Relaxed point defects in SrTiN2 (P4/nmm)

Each is one defect in a periodic cell, named by the atoms that it adds and removes. Nearby atoms may have rearranged, and its site needn't be the most stable one. Unless it was free, the lattice is the bulk crystal's, which may come from another functional.

One N vacancy (N31Sr16Ti16), relaxed in r2SCAN:
63
Lattice="0 7.7581 -7.706 7.7581 0 -7.706 0 -7.7581 -7.706" pbc="T T T"
N 6.783 0.97 -19.323
Ti 6.787 -0.971 -18.614
Ti 6.787 2.911 -18.614
N 6.784 -4.849 -16.789
N 2.909 -0.959 -16.766
N 6.792 -0.97 -16.789
N 6.792 2.909 -16.789
Sr 4.844 0.97 -16.663
Sr 4.849 -2.891 -16.644
Sr 6.77 -4.849 -14.18
Sr 2.909 -0.973 -14.164
Sr 6.807 -0.97 -14.18
Sr 2.909 2.913 -14.164
Sr 6.807 2.909 -14.18
Sr 6.77 6.788 -14.18
N 0.955 0.97 -14.077
N 4.864 0.97 -14.077
N 4.849 -2.905 -14.035
N 4.849 4.845 -14.035
Ti 0.889 0.97 -12.253
Ti 4.93 0.97 -12.253
Ti 4.837 -6.788 -12.23
Ti 0.968 -2.911 -12.211
Ti 4.85 -2.911 -12.211
Ti 4.85 4.851 -12.211
N 4.851 -4.846 -11.559
N 6.788 -2.909 -11.559
N 1.029 -0.911 -11.559
N 4.79 -0.911 -11.559
N 6.794 0.97 -11.617
N 1.029 2.85 -11.559
N 4.79 2.85 -11.559
N 6.788 4.849 -11.559
N 4.851 6.786 -11.559
N 2.909 -2.915 -11.501
N 2.909 4.855 -11.501
Ti 2.909 -4.86 -10.888
Ti 2.909 -1.051 -10.865
Ti 6.79 -0.971 -10.908
Ti 6.79 2.911 -10.908
Ti 2.909 2.99 -10.865
Ti 2.909 6.8 -10.888
N 2.909 -4.859 -9.06
N 6.784 -0.97 -9.083
Sr 0.974 -6.788 -8.957
N 2.909 -0.985 -9.041
Sr 0.966 0.97 -8.954
Sr 4.852 0.97 -8.954
N 2.909 2.924 -9.041
Sr 0.97 -2.928 -8.938
Sr 4.849 -2.928 -8.938
Sr 0.97 4.867 -8.938
Sr 2.909 -0.965 -6.455
Sr 2.909 2.905 -6.455
N 0.98 0.97 -6.352
N 4.838 0.97 -6.352
N 0.97 -2.913 -6.329
N 0.97 4.853 -6.329
Ti 0.968 -2.908 -4.504
Ti 0.981 0.97 -4.524
N 0.967 -0.972 -3.853
N 2.909 0.97 -3.853
N 0.967 2.912 -3.853
